Relaxed crystal structures

La2Co3 (Cmce), relaxed in PBE:
{"group": "Cmce", "cell": {"a": 4.762, "b": 10.35, "c": 7.828}, "sites": [["La", "8f", 0, 0.151, 0.4105], ["Co", "4a", 0, 0, 0], ["Co", "8e", 0.25, 0.4121, 0.25]]}

La2Co7 (R-3m), relaxed in PBE:
{"group": "R-3m", "cell": {"a": 5.067, "c": 36.819}, "sites": [["La", "6c", 0, 0, 0.0516], ["La", "6c", 0, 0, 0.1482], ["Co", "3b", 0, 0, 0.5], ["Co", "6c", 0, 0, 0.2783], ["Co", "6c", 0, 0, 0.3865], ["Co", "9e", 0.5, 0, 0], ["Co", "18h", 0.497, 0.503, 0.1073]]}

La2MnCo3 (R-3m), relaxed in PBE:
{"group": "R-3m", "cell": {"a": 5.398, "c": 11.93}, "sites": [["La", "6c", 0, 0, 0.3698], ["Mn", "3a", 0, 0, 0], ["Co", "9d", 0.5, 0, 0.5]]}

La2MgCo6 (I41/amd), relaxed in PBE:
{"group": "I4_1/amd", "origin": 2, "cell": {"a": 5.08, "c": 21.752}, "sites": [["Mg", "4a", 0, 0.75, 0.125], ["La", "8e", 0, 0.25, 0.2076], ["Co", "8c", 0, 0, 0], ["Co", "16h", 0, -0.0126, 0.3371]]}

LiLa2Co6 (I41/amd), relaxed in PBE:
{"group": "I4_1/amd", "origin": 2, "cell": {"a": 5.052, "c": 21.659}, "sites": [["Li", "4a", 0, 0.75, 0.125], ["La", "8e", 0, 0.25, 0.2038], ["Co", "8c", 0, 0, 0], ["Co", "16h", 0, -0.0097, 0.3356]]}

CaLa2Co6 (I41/amd), relaxed in PBE:
{"group": "I4_1/amd", "origin": 2, "cell": {"a": 5.141, "c": 22.035}, "sites": [["Ca", "4a", 0, 0.75, 0.125], ["La", "8e", 0, 0.25, 0.2076], ["Co", "8c", 0, 0, 0], ["Co", "16h", 0, -0.0051, 0.3347]]}

LaCo2Ga (Pmma), relaxed in PBE:
{"group": "Pmma", "cell": {"a": 5.104, "b": 4.027, "c": 6.997}, "sites": [["La", "2f", 0.25, 0.5, 0.69], ["Co", "2a", 0, 0, 0], ["Co", "2f", 0.25, 0.5, 0.0861], ["Ga", "2e", 0.25, 0, 0.3057]]}

La2MnCo6 (I41/amd), relaxed in PBE:
{"group": "I4_1/amd", "origin": 2, "cell": {"a": 5.018, "c": 21.881}, "sites": [["Mn", "4a", 0, 0.75, 0.125], ["La", "8e", 0, 0.25, 0.206], ["Co", "8c", 0, 0, 0], ["Co", "16h", 0, -0.0138, 0.3372]]}

LaCo2As2 (P4/nmm), relaxed in PBE:
{"group": "P4/nmm", "origin": 2, "cell": {"a": 4.211, "c": 9.509}, "sites": [["La", "2c", 0.25, 0.25, 0.2518], ["Co", "2a", 0.75, 0.25, 0], ["Co", "2c", 0.25, 0.25, 0.6144], ["As", "2b", 0.75, 0.25, 0.5], ["As", "2c", 0.25, 0.25, 0.8702]]}
